Relaxed surfaces of IrSc7Mo8O32 (C2/m)

Miller indices refer to the conventional cell with roughly a = 9.4 Å, b = 12.6 Å, c = 9.4 Å, beta = 91.3°. A slab's termination, or an adsorbate's site, needn't be the most stable one. Unless it was free, the lattice is the bulk crystal's, which may come from another functional.

A (10-1) slab with CO added as an adsorbate (1 C, 3 Ir, 24 Mo, 97 O and 21 Sc atoms), relaxed in r2SCAN+U with the first 48 atoms held:
146
Lattice="12.6436 0 0 0 13.0861 0 0 0 24.2248" pbc="T T F"
O 6.372 -0.001 6.112
O 0.074 6.56 6.072
O 6.375 6.586 6.128
O 2.993 13.079 6.097
O 0.108 0.002 6.242
O 9.257 6.589 6.232
O 3.011 6.593 6.315
O 9.294 13.042 6.374
Mo 1.592 0.002 7.157
Mo 7.728 0.008 7.231
Mo 1.405 6.542 7.191
Mo 7.758 6.553 7.188
O 11.034 1.878 7.33
O 4.723 1.99 7.272
O 1.562 4.591 7.297
O 11.056 4.569 7.286
O 4.74 4.658 7.314
O 1.561 8.514 7.331
O 11.051 8.541 7.275
O 4.755 11.119 7.272
O 11.046 11.202 7.312
O 1.574 1.92 7.421
O 7.876 1.961 7.357
O 7.854 4.623 7.393
O 4.781 8.44 7.414
O 7.821 11.13 7.402
O 1.588 11.172 7.427
Mo 4.674 0.004 7.498
Mo 10.926 6.555 7.529
O 7.839 8.49 7.46
Ir 6.278 9.819 7.537
Sc 3.152 3.269 7.644
Sc 9.462 3.293 7.631
Sc 12.617 3.277 7.638
Mo 4.632 6.531 7.587
Sc 3.153 9.804 7.63
Sc 9.464 9.818 7.584
Mo 10.988 0 7.7
Sc 6.301 3.251 7.676
Sc 12.623 9.819 7.651
O 3.114 0.018 8.674
O 6.423 0.034 8.702
O 6.296 6.521 8.699
O 0.142 6.554 8.667
O 9.465 6.568 8.729
O 3.15 6.505 8.757
O 9.513 13.054 8.845
O 12.578 13.076 8.805
O 6.394 9.816 9.474
O 0.048 3.303 9.577
O 3.208 3.258 9.604
O 6.281 3.255 9.637
O 9.445 3.254 9.589
O 0.002 9.806 9.604
O 3.122 9.821 9.576
O 9.527 9.845 9.554
Mo 7.905 9.826 10.743
O 4.721 11.791 10.743
O 11.152 1.306 10.807
O 1.485 1.384 10.818
O 1.594 5.15 10.85
O 11.095 5.252 10.8
O 4.74 7.861 10.8
O 11.124 7.955 10.85
Mo 4.734 9.823 10.8
O 1.508 11.694 10.845
Ir 0.024 13.082 10.842
Sc 3.151 13.058 10.813
O 4.705 1.387 10.876
Mo 1.621 3.271 10.871
Mo 7.945 3.269 10.914
Mo 11.112 3.262 10.882
O 4.72 5.138 10.888
O 7.901 5.247 10.92
Sc 0.006 6.504 10.869
Sc 6.33 6.546 10.89
Sc 9.492 6.495 10.884
Sc 3.185 6.567 10.861
O 1.573 7.934 10.857
O 7.92 7.952 10.875
Mo 1.574 9.803 10.904
Mo 11.055 9.821 10.894
O 7.945 11.692 10.892
O 11.228 11.687 10.889
Sc 6.335 13.083 10.914
Sc 9.515 0.064 10.981
O 7.92 1.295 10.968
Mo 4.811 3.263 10.953
O 6.321 9.839 12.025
O 3.133 9.836 12.145
O 9.475 9.817 12.1
O 0.101 3.277 12.171
O 3.149 3.256 12.161
O 6.324 3.283 12.228
O 9.594 3.281 12.16
O 0.02 9.803 12.178
O 0.077 0.005 12.876
O 3.121 6.539 12.947
O 3.133 13.067 12.921
O 0.095 6.539 13.04
O 6.228 6.563 13.034
O 9.557 6.592 13.003
O 6.239 12.995 13.013
O 9.614 13.075 13.048
Sc 6.33 9.862 14.011
Mo 1.586 0.001 14.069
Sc 3.2 3.271 14.122
Sc 9.521 3.29 14.098
Sc 12.628 3.253 14.137
Sc 3.194 9.819 14.123
Sc 9.517 9.785 14.097
O 7.89 1.933 14.198
O 4.786 1.998 14.244
Mo 1.719 6.536 14.18
Mo 8.123 6.56 14.247
Sc 12.62 9.829 14.17
Ir 6.346 3.29 14.323
O 4.779 4.604 14.306
O 7.863 4.67 14.263
O 4.786 8.469 14.329
O 7.926 11.133 14.304
Mo 7.888 13.081 14.331
O 1.618 1.896 14.408
O 11.044 2.013 14.45
O 11.093 4.579 14.368
O 7.851 8.438 14.369
O 11.09 8.511 14.384
O 4.766 11.059 14.425
O 11.035 11.067 14.432
O 1.611 11.185 14.41
Mo 4.785 13.083 14.449
Mo 10.987 0.003 14.501
O 1.608 4.649 14.485
Mo 4.987 6.568 14.517
O 1.615 8.428 14.485
Mo 11.275 6.538 14.555
O 3.31 0.031 15.416
O 3.397 6.511 15.398
O 12.546 13.077 15.362
O 6.357 0.055 15.51
O 9.571 6.525 15.467
O 9.43 0.01 15.553
O 6.306 6.505 15.653
O 12.606 6.548 15.66
C 6.375 3.26 16.148
O 6.387 3.234 17.291

A (10-1) slab with H2O added as an adsorbate (2 H, 3 Ir, 24 Mo, 97 O and 21 Sc atoms), relaxed in r2SCAN+U with the first 48 atoms held:
147
Lattice="12.6436 0 0 0 13.0861 0 0 0 24.2248" pbc="T T F"
O 6.372 -0.001 6.112
O 0.074 6.56 6.072
O 6.375 6.586 6.128
O 2.993 13.079 6.097
O 0.108 0.002 6.242
O 9.257 6.589 6.232
O 3.011 6.593 6.315
O 9.294 13.042 6.374
Mo 1.592 0.002 7.157
Mo 7.728 0.008 7.231
Mo 1.405 6.542 7.191
Mo 7.758 6.553 7.188
O 11.034 1.878 7.33
O 4.723 1.99 7.272
O 1.562 4.591 7.297
O 11.056 4.569 7.286
O 4.74 4.658 7.314
O 1.561 8.514 7.331
O 11.051 8.541 7.275
O 4.755 11.119 7.272
O 11.046 11.202 7.312
O 1.574 1.92 7.421
O 7.876 1.961 7.357
O 7.854 4.623 7.393
O 4.781 8.44 7.414
O 7.821 11.13 7.402
O 1.588 11.172 7.427
Mo 4.674 0.004 7.498
Mo 10.926 6.555 7.529
O 7.839 8.49 7.46
Ir 6.278 9.819 7.537
Sc 3.152 3.269 7.644
Sc 9.462 3.293 7.631
Sc 12.617 3.277 7.638
Mo 4.632 6.531 7.587
Sc 3.153 9.804 7.63
Sc 9.464 9.818 7.584
Mo 10.988 0 7.7
Sc 6.301 3.251 7.676
Sc 12.623 9.819 7.651
O 3.114 0.018 8.674
O 6.423 0.034 8.702
O 6.296 6.521 8.699
O 0.142 6.554 8.667
O 9.465 6.568 8.729
O 3.15 6.505 8.757
O 9.513 13.054 8.845
O 12.578 13.076 8.805
O 6.397 9.82 9.474
O 0.04 3.305 9.585
O 3.209 3.26 9.603
O 6.28 3.259 9.632
O 9.448 3.256 9.592
O 0.005 9.809 9.603
O 3.12 9.826 9.576
O 9.527 9.851 9.553
Mo 7.907 9.83 10.745
O 4.724 11.791 10.739
O 11.151 1.308 10.805
O 1.488 1.382 10.814
O 11.095 5.253 10.805
O 4.737 7.865 10.787
O 11.128 7.955 10.839
Mo 4.736 9.825 10.8
O 1.504 11.694 10.85
Ir 0.023 13.082 10.844
Sc 3.152 13.055 10.817
O 4.71 1.384 10.87
Mo 1.606 3.269 10.877
Mo 4.781 3.265 10.919
Mo 7.968 3.273 10.905
Mo 11.096 3.264 10.912
O 1.601 5.148 10.853
O 4.723 5.144 10.896
O 7.902 5.249 10.932
Sc 0.008 6.504 10.861
Sc 9.496 6.502 10.894
Sc 3.186 6.573 10.865
Sc 6.33 6.555 10.885
O 1.573 7.935 10.854
O 7.923 7.956 10.871
Mo 1.576 9.805 10.906
Mo 11.058 9.821 10.893
O 7.945 11.695 10.904
O 11.228 11.688 10.892
Sc 6.335 13.085 10.916
Sc 9.518 0.065 10.987
O 7.92 1.297 10.976
O 6.319 9.836 12.024
O 3.136 9.836 12.146
O 9.479 9.815 12.097
O 3.156 3.241 12.166
O 0.104 3.267 12.169
O 6.329 3.274 12.179
O 9.582 3.274 12.185
O 0.018 9.796 12.181
O 0.081 0.01 12.88
O 3.132 13.07 12.912
O 0.104 6.544 13.03
O 3.119 6.549 12.951
O 6.208 6.6 13.017
O 9.576 6.629 13.002
O 6.194 13.027 13.021
O 9.639 13.082 13.053
Sc 6.332 9.849 14.013
Mo 1.604 0.001 14.07
Sc 12.629 3.249 14.131
Sc 3.212 3.262 14.14
Ir 6.323 3.299 14.12
O 7.786 4.705 14.117
Sc 3.192 9.822 14.128
Sc 9.508 9.785 14.093
O 7.829 1.912 14.175
Sc 9.499 3.271 14.198
Mo 1.712 6.535 14.178
Mo 8.095 6.545 14.215
Sc 12.611 9.817 14.175
O 4.8 4.61 14.301
O 11.101 4.581 14.284
O 4.774 8.471 14.342
O 7.917 11.145 14.269
Mo 7.908 0.01 14.358
O 1.62 1.902 14.406
O 4.807 2.026 14.4
O 7.857 8.44 14.37
O 11.072 8.51 14.414
O 4.769 11.048 14.442
O 11.036 11.068 14.437
O 1.604 11.182 14.41
Mo 11.006 -0.001 14.495
O 11.046 2.019 14.478
O 1.607 4.65 14.491
Mo 11.253 6.522 14.524
Mo 4.981 6.569 14.521
O 1.613 8.423 14.498
Mo 4.822 13.067 14.466
O 3.304 0.037 15.388
O 3.398 6.497 15.406
O 12.554 13.08 15.369
O 6.381 0.01 15.545
O 9.542 6.421 15.483
O 9.434 0.024 15.563
O 6.323 6.51 15.635
O 12.575 6.545 15.643
O 9.138 3.854 16.369
H 9.281 4.828 16.353
H 9.675 3.497 17.081

A (10-1) slab with H2O added as an adsorbate (2 H, 3 Ir, 24 Mo, 97 O and 21 Sc atoms), relaxed in r2SCAN+U with the first 48 atoms held:
147
Lattice="12.6436 0 0 0 13.0861 0 0 0 24.2248" pbc="T T F"
O 6.372 -0.001 6.112
O 0.074 6.56 6.072
O 6.375 6.586 6.128
O 2.993 13.079 6.097
O 0.108 0.002 6.242
O 9.257 6.589 6.232
O 3.011 6.593 6.315
O 9.294 13.042 6.374
Mo 1.592 0.002 7.157
Mo 7.728 0.008 7.231
Mo 1.405 6.542 7.191
Mo 7.758 6.553 7.188
O 11.034 1.878 7.33
O 4.723 1.99 7.272
O 1.562 4.591 7.297
O 11.056 4.569 7.286
O 4.74 4.658 7.314
O 1.561 8.514 7.331
O 11.051 8.541 7.275
O 4.755 11.119 7.272
O 11.046 11.202 7.312
O 1.574 1.92 7.421
O 7.876 1.961 7.357
O 7.854 4.623 7.393
O 4.781 8.44 7.414
O 7.821 11.13 7.402
O 1.588 11.172 7.427
Mo 4.674 0.004 7.498
Mo 10.926 6.555 7.529
O 7.839 8.49 7.46
Ir 6.278 9.819 7.537
Sc 3.152 3.269 7.644
Sc 9.462 3.293 7.631
Sc 12.617 3.277 7.638
Mo 4.632 6.531 7.587
Sc 3.153 9.804 7.63
Sc 9.464 9.818 7.584
Mo 10.988 0 7.7
Sc 6.301 3.251 7.676
Sc 12.623 9.819 7.651
O 3.114 0.018 8.674
O 6.423 0.034 8.702
O 6.296 6.521 8.699
O 0.142 6.554 8.667
O 9.465 6.568 8.729
O 3.15 6.505 8.757
O 9.513 13.054 8.845
O 12.578 13.076 8.805
O 6.396 9.813 9.475
O 9.449 3.249 9.583
O 0.052 3.299 9.58
O 3.21 3.255 9.614
O 6.266 3.253 9.635
O 0.003 9.802 9.603
O 3.122 9.818 9.576
O 9.528 9.844 9.554
Mo 7.907 9.826 10.745
O 4.722 11.787 10.728
O 11.15 1.305 10.811
O 1.482 1.383 10.834
O 11.092 5.251 10.8
O 4.74 7.86 10.802
Mo 4.736 9.821 10.799
O 1.505 11.691 10.839
Sc 3.151 13.05 10.809
Ir 0.021 13.078 10.842
O 4.705 1.378 10.877
Mo 1.627 3.267 10.902
Mo 4.769 3.26 10.949
Mo 7.96 3.267 10.883
Mo 11.118 3.262 10.878
O 1.596 5.146 10.85
O 4.729 5.142 10.9
O 7.899 5.241 10.924
Sc 0.007 6.5 10.868
Sc 6.33 6.548 10.894
Sc 9.493 6.497 10.898
Sc 3.187 6.565 10.866
O 1.572 7.932 10.858
O 7.922 7.952 10.877
O 11.125 7.952 10.852
Mo 1.577 9.8 10.905
Mo 11.059 9.818 10.893
O 7.944 11.693 10.893
O 11.225 11.686 10.885
Sc 6.333 13.08 10.897
Sc 9.516 0.059 10.985
O 7.919 1.293 10.972
O 6.32 9.842 12.025
O 3.134 9.839 12.145
O 9.478 9.819 12.098
O 0.091 3.287 12.168
O 3.153 3.261 12.192
O 6.335 3.27 12.185
O 9.586 3.28 12.154
O 0.022 9.804 12.179
O 3.112 6.548 12.947
O 3.143 13.028 12.912
O 0.075 13.066 12.88
O 0.095 6.534 13.04
O 6.24 6.572 13.039
O 9.56 6.6 13.012
O 6.205 12.992 13.005
O 9.638 13.076 13.052
Sc 6.331 9.863 14.013
Mo 1.608 0.006 14.054
Ir 6.354 3.304 14.121
Sc 9.506 3.291 14.094
Sc 12.623 3.271 14.127
Sc 3.193 9.819 14.126
Sc 9.515 9.791 14.093
O 7.862 1.926 14.195
O 4.835 1.992 14.203
Sc 3.241 3.272 14.246
Mo 1.712 6.533 14.18
Sc 12.625 9.836 14.173
O 1.584 1.889 14.334
O 4.829 4.613 14.296
O 7.841 4.677 14.273
Mo 8.114 6.564 14.261
O 4.783 8.474 14.328
O 7.924 11.146 14.284
Mo 7.926 0.008 14.358
O 11.041 2.02 14.444
O 11.073 4.582 14.369
O 7.856 8.457 14.365
O 11.091 8.52 14.39
O 11.04 11.074 14.441
O 1.619 11.187 14.433
Mo 4.83 13.079 14.421
Mo 11.017 0.007 14.493
O 1.601 4.65 14.501
Mo 4.994 6.57 14.526
O 1.616 8.426 14.493
O 4.762 11.064 14.455
Mo 11.258 6.544 14.554
O 12.559 0.004 15.375
O 3.327 0.128 15.41
O 3.406 6.49 15.403
O 6.371 0.045 15.517
O 9.566 6.53 15.482
O 9.446 0.023 15.563
O 6.319 6.538 15.66
O 12.596 6.547 15.656
H 3.306 1.744 16.398
O 3.335 2.722 16.45
H 2.661 2.99 17.081

A (10-1) slab with H2O added as an adsorbate (2 H, 3 Ir, 24 Mo, 97 O and 21 Sc atoms), relaxed in r2SCAN+U with the first 48 atoms held:
147
Lattice="12.6436 0 0 0 13.0861 0 0 0 24.2248" pbc="T T F"
O 6.372 -0.001 6.112
O 0.074 6.56 6.072
O 6.375 6.586 6.128
O 2.993 13.079 6.097
O 0.108 0.002 6.242
O 9.257 6.589 6.232
O 3.011 6.593 6.315
O 9.294 13.042 6.374
Mo 1.592 0.002 7.157
Mo 7.728 0.008 7.231
Mo 1.405 6.542 7.191
Mo 7.758 6.553 7.188
O 11.034 1.878 7.33
O 4.723 1.99 7.272
O 1.562 4.591 7.297
O 11.056 4.569 7.286
O 4.74 4.658 7.314
O 1.561 8.514 7.331
O 11.051 8.541 7.275
O 4.755 11.119 7.272
O 11.046 11.202 7.312
O 1.574 1.92 7.421
O 7.876 1.961 7.357
O 7.854 4.623 7.393
O 4.781 8.44 7.414
O 7.821 11.13 7.402
O 1.588 11.172 7.427
Mo 4.674 0.004 7.498
Mo 10.926 6.555 7.529
O 7.839 8.49 7.46
Ir 6.278 9.819 7.537
Sc 3.152 3.269 7.644
Sc 9.462 3.293 7.631
Sc 12.617 3.277 7.638
Mo 4.632 6.531 7.587
Sc 3.153 9.804 7.63
Sc 9.464 9.818 7.584
Mo 10.988 0 7.7
Sc 6.301 3.251 7.676
Sc 12.623 9.819 7.651
O 3.114 0.018 8.674
O 6.423 0.034 8.702
O 6.296 6.521 8.699
O 0.142 6.554 8.667
O 9.465 6.568 8.729
O 3.15 6.505 8.757
O 9.513 13.054 8.845
O 12.578 13.076 8.805
O 6.391 9.814 9.471
O 0.051 3.3 9.581
O 3.212 3.257 9.607
O 6.282 3.253 9.634
O 9.453 3.252 9.587
O 0.002 9.803 9.611
O 3.114 9.821 9.576
O 9.532 9.846 9.553
Mo 7.907 9.828 10.733
O 4.725 11.793 10.743
O 11.149 1.308 10.811
O 1.481 1.386 10.822
O 1.598 5.144 10.847
O 11.093 5.248 10.796
O 4.74 7.86 10.801
Mo 4.725 9.824 10.79
O 1.514 11.697 10.845
Ir 0.022 13.082 10.843
Sc 3.152 13.051 10.815
O 4.709 1.385 10.873
Mo 1.619 3.268 10.886
Mo 4.788 3.264 10.929
Mo 7.967 3.269 10.894
Mo 11.118 3.261 10.888
O 4.727 5.14 10.89
O 7.899 5.242 10.924
Sc 0.006 6.502 10.866
Sc 9.492 6.498 10.895
Sc 3.187 6.571 10.859
Sc 6.33 6.553 10.893
O 1.576 7.929 10.867
O 7.922 7.952 10.877
O 11.122 7.95 10.856
Mo 1.557 9.803 10.929
Mo 11.068 9.818 10.91
O 7.939 11.695 10.893
O 11.224 11.69 10.891
Sc 6.333 13.084 10.918
Sc 9.516 0.053 10.986
O 7.924 1.297 10.976
O 6.317 9.838 12.012
O 3.137 9.842 12.141
O 9.47 9.828 12.087
O 3.16 3.25 12.174
O 0.098 3.279 12.177
O 6.335 3.274 12.193
O 9.59 3.282 12.167
O 0.021 9.809 12.199
O 0.072 0.011 12.877
O 3.126 6.498 12.941
O 3.132 13.084 12.912
O 0.087 6.491 13.031
O 6.219 6.554 13.034
O 9.554 6.569 13.007
O 6.207 13.04 13.022
O 9.627 13.071 13.054
Sc 6.323 9.847 13.997
Mo 1.594 0.001 14.059
Ir 6.321 3.295 14.141
Sc 9.497 3.289 14.105
Sc 12.623 3.251 14.146
Sc 3.191 9.823 14.116
Sc 9.494 9.789 14.071
O 7.851 1.926 14.207
Sc 3.202 3.266 14.151
O 7.822 4.668 14.245
Mo 1.718 6.525 14.159
O 4.798 4.6 14.334
Mo 8.103 6.546 14.255
O 7.849 8.441 14.346
O 4.772 8.464 14.317
O 11.052 8.499 14.307
Sc 12.598 9.836 14.283
O 7.904 11.146 14.273
Mo 7.893 0.007 14.357
O 1.608 1.904 14.408
O 4.794 2.022 14.378
O 11.078 4.581 14.385
O 1.636 8.401 14.422
O 4.767 11.053 14.429
O 1.616 11.196 14.382
Mo 10.988 0.007 14.501
O 11.027 2.02 14.458
O 1.592 4.641 14.518
Mo 11.248 6.538 14.527
Mo 4.983 6.563 14.524
O 11.007 11.067 14.471
Mo 4.805 13.071 14.464
O 3.299 0.04 15.394
O 3.393 6.498 15.399
O 12.543 13.075 15.365
O 6.364 0.016 15.542
O 9.558 6.518 15.471
O 9.424 0.023 15.569
O 6.316 6.532 15.654
O 12.564 6.651 15.675
O 0.14 9.408 16.511
H 0.115 8.435 16.574
H 12.131 9.754 17.127

A (10-1) slab with H2O added as an adsorbate (2 H, 3 Ir, 24 Mo, 97 O and 21 Sc atoms), relaxed in r2SCAN+U with the first 48 atoms held:
147
Lattice="12.6436 0 0 0 13.0861 0 0 0 24.2248" pbc="T T F"
O 6.372 -0.001 6.112
O 0.074 6.56 6.072
O 6.375 6.586 6.128
O 2.993 13.079 6.097
O 0.108 0.002 6.242
O 9.257 6.589 6.232
O 3.011 6.593 6.315
O 9.294 13.042 6.374
Mo 1.592 0.002 7.157
Mo 7.728 0.008 7.231
Mo 1.405 6.542 7.191
Mo 7.758 6.553 7.188
O 11.034 1.878 7.33
O 4.723 1.99 7.272
O 1.562 4.591 7.297
O 11.056 4.569 7.286
O 4.74 4.658 7.314
O 1.561 8.514 7.331
O 11.051 8.541 7.275
O 4.755 11.119 7.272
O 11.046 11.202 7.312
O 1.574 1.92 7.421
O 7.876 1.961 7.357
O 7.854 4.623 7.393
O 4.781 8.44 7.414
O 7.821 11.13 7.402
O 1.588 11.172 7.427
Mo 4.674 0.004 7.498
Mo 10.926 6.555 7.529
O 7.839 8.49 7.46
Ir 6.278 9.819 7.537
Sc 3.152 3.269 7.644
Sc 9.462 3.293 7.631
Sc 12.617 3.277 7.638
Mo 4.632 6.531 7.587
Sc 3.153 9.804 7.63
Sc 9.464 9.818 7.584
Mo 10.988 0 7.7
Sc 6.301 3.251 7.676
Sc 12.623 9.819 7.651
O 3.114 0.018 8.674
O 6.423 0.034 8.702
O 6.296 6.521 8.699
O 0.142 6.554 8.667
O 9.465 6.568 8.729
O 3.15 6.505 8.757
O 9.513 13.054 8.845
O 12.578 13.076 8.805
O 6.399 9.809 9.475
O 3.201 3.249 9.6
O 6.284 3.249 9.63
O 9.452 3.247 9.588
O 0.046 3.294 9.579
O 0.004 9.802 9.605
O 3.124 9.815 9.577
O 9.528 9.841 9.556
Mo 7.908 9.821 10.747
O 4.722 11.787 10.728
O 11.15 1.303 10.818
O 1.486 1.38 10.825
O 1.594 5.145 10.842
O 11.097 5.248 10.797
O 4.742 7.859 10.808
Mo 4.738 9.82 10.803
O 1.505 11.69 10.843
Ir 0.024 13.078 10.847
Sc 3.154 13.056 10.807
O 4.711 1.381 10.881
Mo 1.618 3.269 10.872
Mo 4.801 3.266 10.933
Mo 7.952 3.27 10.898
Mo 11.113 3.259 10.886
O 4.716 5.144 10.865
O 7.905 5.246 10.91
Sc 0.007 6.502 10.871
Sc 6.328 6.539 10.893
Sc 9.495 6.494 10.899
Sc 3.186 6.567 10.864
O 1.572 7.932 10.864
O 7.92 7.949 10.888
O 11.124 7.952 10.855
Mo 1.581 9.802 10.907
Mo 11.059 9.818 10.895
O 7.945 11.689 10.891
O 11.226 11.686 10.888
Sc 6.332 13.075 10.908
Sc 9.512 0.059 10.983
O 7.914 1.294 10.982
O 6.322 9.84 12.028
O 3.139 9.838 12.15
O 9.477 9.819 12.104
O 0.102 3.276 12.173
O 3.156 3.263 12.156
O 6.317 3.326 12.192
O 9.589 3.285 12.161
O 0.022 9.8 12.179
O 3.125 6.502 12.949
O 3.139 13.033 12.908
O 0.085 13.077 12.887
O 0.101 6.52 13.038
O 6.222 6.523 13.043
O 9.572 6.568 13.014
O 6.215 12.964 13.016
O 9.624 13.044 13.053
Sc 6.332 9.823 14.02
O 7.878 1.881 14.126
Sc 12.632 3.239 14.138
Sc 3.219 3.258 14.116
Sc 9.513 3.277 14.1
Sc 3.212 9.805 14.134
Sc 9.517 9.768 14.099
Mo 1.62 13.07 14.069
O 4.795 1.986 14.244
Ir 6.368 3.25 14.181
Mo 1.723 6.516 14.181
Sc 12.628 9.807 14.17
O 7.85 4.648 14.273
Mo 8.125 6.523 14.267
O 4.786 8.44 14.323
O 7.914 11.131 14.332
Mo 7.945 13.069 14.347
O 1.629 1.882 14.4
O 11.041 1.994 14.435
O 4.822 4.563 14.39
O 11.089 4.554 14.381
O 7.865 8.421 14.354
O 11.09 8.499 14.389
O 11.047 11.053 14.438
O 1.615 11.171 14.419
Mo 4.831 13.068 14.433
O 1.611 4.628 14.493
Mo 5 6.53 14.534
O 1.627 8.41 14.484
O 4.788 11.031 14.477
Mo 11.035 13.071 14.492
Mo 11.267 6.52 14.552
O 3.324 0.026 15.379
O 3.404 6.484 15.405
O 12.566 13.071 15.383
O 9.576 6.505 15.485
O 9.458 0.001 15.556
O 6.396 0.148 15.56
O 12.608 6.533 15.649
O 6.327 6.513 15.669
H 6.425 1.873 16.263
O 6.521 2.861 16.252
H 5.797 3.236 16.769

A (10-1) slab (3 Ir, 24 Mo, 96 O and 21 Sc atoms), relaxed in r2SCAN+U with the first 48 atoms held:
144
Lattice="12.6436 0 0 0 13.0861 0 0 0 24.2248" pbc="T T F"
O 6.372 -0.001 6.112
O 0.074 6.56 6.072
O 6.375 6.586 6.128
O 2.993 13.079 6.097
O 0.108 0.002 6.242
O 9.257 6.589 6.232
O 3.011 6.593 6.315
O 9.294 13.042 6.374
Mo 1.592 0.002 7.157
Mo 7.728 0.008 7.231
Mo 1.405 6.542 7.191
Mo 7.758 6.553 7.188
O 11.034 1.878 7.33
O 4.723 1.99 7.272
O 1.562 4.591 7.297
O 11.056 4.569 7.286
O 4.74 4.658 7.314
O 1.561 8.514 7.331
O 11.051 8.541 7.275
O 4.755 11.119 7.272
O 11.046 11.202 7.312
O 1.574 1.92 7.421
O 7.876 1.961 7.357
O 7.854 4.623 7.393
O 4.781 8.44 7.414
O 7.821 11.13 7.402
O 1.588 11.172 7.427
Mo 4.674 0.004 7.498
Mo 10.926 6.555 7.529
O 7.839 8.49 7.46
Ir 6.278 9.819 7.537
Sc 3.152 3.269 7.644
Sc 9.462 3.293 7.631
Sc 12.617 3.277 7.638
Mo 4.632 6.531 7.587
Sc 3.153 9.804 7.63
Sc 9.464 9.818 7.584
Mo 10.988 0 7.7
Sc 6.301 3.251 7.676
Sc 12.623 9.819 7.651
O 3.114 0.018 8.674
O 6.423 0.034 8.702
O 6.296 6.521 8.699
O 0.142 6.554 8.667
O 9.465 6.568 8.729
O 3.15 6.505 8.757
O 9.513 13.054 8.845
O 12.578 13.076 8.805
O 6.396 9.815 9.474
O 0.05 3.301 9.582
O 3.21 3.257 9.607
O 6.279 3.254 9.634
O 9.452 3.251 9.587
O 0.003 9.804 9.603
O 3.121 9.821 9.576
O 9.527 9.846 9.554
Mo 7.907 9.827 10.744
O 4.723 11.79 10.738
O 11.151 1.308 10.81
O 1.483 1.385 10.823
O 11.094 5.249 10.801
O 4.74 7.861 10.799
O 11.124 7.953 10.849
Mo 4.735 9.823 10.799
O 1.505 11.693 10.843
Ir 0.023 13.082 10.843
Sc 3.152 13.053 10.818
O 4.708 1.382 10.875
Mo 1.616 3.269 10.887
Mo 4.785 3.263 10.929
Mo 7.965 3.268 10.892
Mo 11.116 3.261 10.89
O 1.598 5.146 10.851
O 4.724 5.14 10.896
O 7.9 5.242 10.926
Sc 0.006 6.504 10.871
Sc 9.493 6.498 10.899
Sc 3.186 6.571 10.867
Sc 6.33 6.551 10.897
O 1.571 7.933 10.858
O 7.922 7.952 10.878
Mo 1.575 9.804 10.905
Mo 11.058 9.82 10.894
O 7.943 11.694 10.898
O 11.227 11.688 10.887
Sc 6.333 13.082 10.918
Sc 9.516 0.058 10.987
O 7.921 1.296 10.975
O 6.319 9.839 12.022
O 3.134 9.838 12.144
O 9.478 9.818 12.096
O 3.158 3.248 12.172
O 0.098 3.279 12.177
O 6.333 3.27 12.191
O 9.587 3.278 12.164
O 0.019 9.802 12.178
O 0.077 0.005 12.877
O 3.111 6.537 12.946
O 3.129 13.067 12.914
O 0.092 6.531 13.036
O 6.221 6.559 13.034
O 9.563 6.589 13.008
O 6.206 13.026 13.021
O 9.63 13.075 13.05
Sc 6.33 9.853 14.011
Mo 1.596 0.002 14.069
Sc 3.209 3.265 14.148
Ir 6.326 3.298 14.136
Sc 9.499 3.288 14.106
Sc 12.619 3.254 14.149
Sc 3.192 9.817 14.126
Sc 9.509 9.789 14.094
O 7.85 1.925 14.205
O 7.825 4.672 14.242
Mo 1.709 6.531 14.181
Sc 12.615 9.826 14.173
O 4.8 4.604 14.325
Mo 8.111 6.551 14.256
O 4.778 8.467 14.32
O 7.918 11.142 14.277
Mo 7.899 0.007 14.356
O 1.612 1.902 14.404
O 4.798 2.018 14.359
O 11.03 2.016 14.449
O 11.074 4.571 14.373
O 7.854 8.443 14.351
O 11.082 8.512 14.387
O 4.766 11.051 14.439
O 11.035 11.069 14.437
O 1.607 11.186 14.41
Mo 10.996 0.003 14.495
O 1.605 4.646 14.494
Mo 11.253 6.535 14.549
Mo 4.986 6.567 14.527
O 1.613 8.425 14.487
Mo 4.809 13.07 14.464
O 3.302 0.042 15.393
O 12.548 -0.001 15.364
O 3.399 6.501 15.403
O 6.369 0.019 15.539
O 9.56 6.514 15.477
O 9.432 0.017 15.561
O 12.595 6.545 15.645
O 6.319 6.532 15.654
